Relaxed crystal structures

Ca5(PO4)3Br (P63/m), relaxed in r2SCAN:
{"group": "P6_3/m", "cell": {"a": 9.811, "c": 6.688}, "sites": [["Ca", "4f", "1/3", "2/3", 0.0055], ["Ca", "6h", 0.2706, 0.0207, 0.25], ["P", "6h", 0.4147, 0.3806, 0.25], ["O", "6h", 0.1422, 0.6404, 0.25], ["O", "6h", 0.5368, 0.1343, 0.25], ["O", "12i", 0.0852, 0.3583, 0.5642], ["Br", "2b", 0, 0, 0]]}
